Relaxed surfaces of NbHf2Si2 (P4/mbm)

Miller indices refer to the conventional cell with roughly a = 6.8 Å, c = 3.7 Å. A slab's termination, or an adsorbate's site, needn't be the most stable one. Unless it was free, the lattice is the bulk crystal's, which may come from another functional.

A (311) slab (24 Hf, 12 Nb and 24 Si atoms), relaxed in r2SCAN:
60
Lattice="7.7606 0 0 2.4483 11.9141 0 0 0 25.6272" pbc="T T F"
Si 8.338 3.246 7.637
Hf 0.238 0.603 7.703
Hf 3.051 2.399 7.788
Si 5.229 0.8 8.027
Si 3.192 9.862 8.041
Nb 5.371 11.415 8.261
Nb 3.936 5.624 8.41
Si 7.969 7.511 8.582
Hf 5.319 8.323 8.777
Hf 8.303 10.142 8.885
Hf 6.142 3.196 9.309
Si 6.393 5.878 9.377
Hf 1.282 5.061 9.502
Nb 2.5 7.9 9.862
Si 6.699 0.577 10.027
Si 3.473 3.612 10.037
Nb 1.23 2.038 10.067
Si 6.183 10.201 10.496
Hf 3.486 10.921 10.58
Hf 4.064 0.926 10.687
Hf 4.403 5.897 11.244
Hf 7.346 7.767 11.332
Si 4.673 8.549 11.414
Nb 7.215 4.707 11.838
Si 4.984 3.252 11.872
Si 1.701 6.222 11.868
Nb 8.428 10.675 11.886
Si 1.98 0.926 12.36
Hf 7.057 1.663 12.437
Hf 2.309 3.576 12.545
Hf 2.587 8.547 13.082
Hf 5.6 10.46 13.19
Si 2.917 11.198 13.267
Nb 4.229 1.448 13.741
Si 3.196 5.902 13.759
Nb 5.443 7.416 13.789
Si 7.673 8.871 13.755
Si 7.984 3.574 14.213
Hf 5.311 4.356 14.295
Hf 8.254 6.226 14.383
Hf 8.593 11.197 14.941
Hf 1.41 1.202 15.047
Si 6.474 1.923 15.131
Si 9.184 8.511 15.59
Nb 3.667 10.085 15.56
Si 5.958 11.546 15.6
Nb 2.396 4.223 15.765
Hf 3.615 7.062 16.125
Si 6.264 6.245 16.251
Hf 6.515 8.927 16.318
Hf 4.354 1.981 16.742
Hf 7.338 3.8 16.85
Si 4.688 4.612 17.045
Nb 8.721 6.499 17.217
Nb 7.286 0.708 17.366
Si 1.704 2.261 17.586
Si 7.428 11.323 17.6
Hf 9.606 9.725 17.839
Hf 4.658 11.52 17.924
Si 4.319 8.877 17.991

A (210) slab (16 Hf, 8 Nb and 16 Si atoms), relaxed in r2SCAN with the first 16 atoms held:
40
Lattice="3.7071 0 0 0 15.2454 0 0 0 26.7421" pbc="T T F"
Hf 1.854 6.179 11.165
Si 0 4.193 11.771
Si 0 8.006 11.774
Nb 0 1.525 12.155
Si 0 10.288 12.535
Si 0 14.101 12.538
Hf 1.854 12.115 13.144
Hf 1.854 3.584 13.598
Nb 0 6.098 13.679
Hf 1.854 8.612 13.76
Hf 1.854 0.081 14.214
Si 0 1.908 14.823
Si 0 13.34 14.82
Nb 0 10.672 15.204
Si 0 4.19 15.584
Si 0 8.003 15.587
Hf 1.854 0.797 7.592
Nb 0 3.116 7.66
Hf 1.854 5.507 7.791
Hf 1.854 12.179 8.374
Si 0 10.245 8.636
Si 0 14.157 8.62
Nb 0 7.566 9.088
Si 0 1.193 9.487
Si 0 4.958 9.519
Hf 1.854 2.984 10.117
Hf 1.854 9.656 10.533
Nb 0 12.213 10.615
Hf 1.854 14.775 10.691
Hf 1.854 6.001 16.191
Nb 0 0.016 16.687
Hf 1.854 12.718 16.719
Hf 1.854 2.533 16.828
Hf 1.854 9.236 17.23
Si 0 7.195 17.917
Si 0 11.078 17.903
Nb 0 4.58 18.102
Si 0 1.938 18.741
Si 0 13.357 18.688
Hf 1.854 15.233 19.013

A (320) slab (24 Hf, 12 Nb and 24 Si atoms), relaxed in r2SCAN with the first 22 atoms held:
60
Lattice="3.7071 0 0 0 24.5825 0 0 0 26.0139" pbc="T T F"
Hf 1.854 4.013 10.95
Nb 0 17.964 11.282
Hf 1.854 7.332 11.614
Hf 1.854 0.614 11.996
Si 0 9.221 11.991
Si 0 15.364 11.993
Nb 0 22.692 12.227
Si 0 5.437 12.462
Si 0 11.58 12.463
Hf 1.854 20.187 12.459
Hf 1.854 13.468 12.841
Nb 0 2.836 13.173
Hf 1.854 16.787 13.505
Si 0 0.236 13.884
Hf 1.854 10.068 13.887
Si 0 18.676 13.882
Nb 0 7.564 14.118
Hf 1.854 5.059 14.35
Si 0 14.892 14.352
Si 0 21.035 14.354
Hf 1.854 22.923 14.732
Nb 0 12.291 15.064
Nb 0 23.681 7.687
Hf 1.854 12.971 8.09
Si 0 14.874 8.145
Si 0 21.125 8.136
Hf 1.854 6.195 8.328
Nb 0 3.825 8.506
Si 0 11.061 8.621
Si 0 17.233 8.646
Hf 1.854 1.307 8.685
Hf 1.854 19.142 9.07
Nb 0 8.448 9.364
Hf 1.854 22.5 9.707
Hf 1.854 15.748 10.03
Si 0 5.91 10.12
Si 0 24.374 10.116
Nb 0 13.22 10.378
Si 0 20.579 10.524
Si 0 2.151 10.557
Hf 1.854 10.693 10.57
Hf 1.854 1.645 15.371
Si 0 3.508 15.753
Si 0 9.713 15.776
Hf 1.854 19.554 15.776
Nb 0 17.041 15.966
Si 0 24.341 16.213
Si 0 5.835 16.343
Hf 1.854 14.526 16.312
Hf 1.854 7.83 16.582
Nb 0 21.808 16.97
Hf 1.854 11.122 17.296
Hf 1.854 4.124 17.596
Si 0 13.045 17.688
Si 0 19.196 17.726
Nb 0 1.823 17.817
Hf 1.854 23.999 17.996
Si 0 9.223 18.07
Si 0 15.393 18.199
Hf 1.854 17.296 18.262

A (111) slab (16 Hf, 8 Nb and 16 Si atoms), relaxed in r2SCAN with the first 15 atoms held:
40
Lattice="7.7606 0 0 1.7708 7.5559 0 0 0 26.3171" pbc="T T F"
Si 3.742 6.043 11.172
Nb 1.224 0.97 11.908
Hf 3.161 3.422 11.908
Nb 5.99 4.748 11.908
Hf 8.819 6.075 11.908
Si 8.237 3.454 12.644
Hf 6.156 1.804 12.94
Si 3.472 1.211 13.377
Si 6.737 6.882 13.377
Hf 4.053 6.289 13.815
Si 1.971 4.639 14.111
Hf 1.39 2.018 14.847
Nb 4.219 3.345 14.847
Hf 7.048 4.671 14.847
Nb 8.985 7.123 14.847
Si 0.681 2.139 7.533
Si 7.004 3.953 7.533
Hf 5.838 1.552 8.054
Si 5.492 7.429 8.176
Nb 2.953 2.304 8.98
Hf 4.992 4.841 9.016
Nb 7.683 6.127 8.98
Hf 2.858 7.534 9.016
Si 2.268 4.874 9.515
Hf 7.944 3.222 10.055
Si 6.733 0.719 10.44
Si 5.231 2.614 10.44
Hf 4.049 0.134 10.893
Si 6.501 2.078 15.587
Hf 4.409 0.419 15.873
Si 4.984 5.489 16.28
Si 3.487 7.379 16.28
Hf 2.301 4.9 16.728
Si 7.972 3.243 17.294
Hf 7.349 0.563 17.665
Nb 2.513 1.908 17.709
Hf 5.22 3.249 17.665
Nb 7.196 5.789 17.709
Si 4.801 0.73 18.591
Hf 4.491 6.637 18.605

A (110) slab (24 Hf, 12 Nb and 24 Si atoms), relaxed in r2SCAN with the first 24 atoms held:
60
Lattice="7.4141 0 0 0 9.6421 0 0 0 29.4631" pbc="T T F"
Si 0 7.232 12.321
Si 3.707 7.232 12.321
Hf 1.854 2.411 12.81
Hf 5.561 2.411 12.81
Nb 0 0 13.529
Nb 3.707 0 13.529
Nb 0 4.821 13.529
Nb 3.707 4.821 13.529
Hf 1.854 7.232 14.247
Hf 5.561 7.232 14.247
Si 0 2.411 14.736
Si 3.707 2.411 14.736
Hf 1.854 0.718 15.939
Hf 5.561 0.718 15.939
Hf 1.854 4.103 15.939
Hf 5.561 4.103 15.939
Si 0 6.029 15.939
Si 3.707 6.029 15.939
Si 0 8.435 15.939
Si 3.707 8.435 15.939
Si 0 2.411 17.142
Si 3.707 2.411 17.142
Hf 1.854 7.232 17.631
Hf 5.561 7.232 17.631
Si 0 2.411 7.579
Hf 1.91 7.232 8.111
Hf 5.504 7.232 8.111
Nb 0 0.02 8.684
Nb 0 4.801 8.684
Nb 3.707 4.895 8.777
Nb 3.707 9.568 8.777
Hf 1.884 2.411 9.443
Hf 5.53 2.411 9.443
Si 0 7.232 9.882
Si 3.707 7.232 9.954
Si 0 1.197 11.08
Si 3.707 1.194 11.107
Si 0 3.624 11.08
Si 3.707 3.627 11.107
Hf 1.857 5.542 11.125
Hf 5.557 5.542 11.125
Hf 1.857 8.921 11.125
Hf 5.557 8.921 11.125
Nb 0 0.002 18.33
Nb 3.707 -0.001 18.3
Nb 0 4.819 18.33
Nb 3.707 4.822 18.3
Hf 1.839 2.411 19.142
Hf 5.575 2.411 19.142
Si 3.707 7.232 19.52
Si 0 7.232 19.682
Hf 1.909 5.521 20.657
Hf 5.505 5.521 20.657
Hf 1.909 8.942 20.657
Hf 5.505 8.942 20.657
Si 0 1.193 20.812
Si 3.707 1.224 20.75
Si 0 3.628 20.812
Si 3.707 3.597 20.75
Si 3.707 7.232 21.874
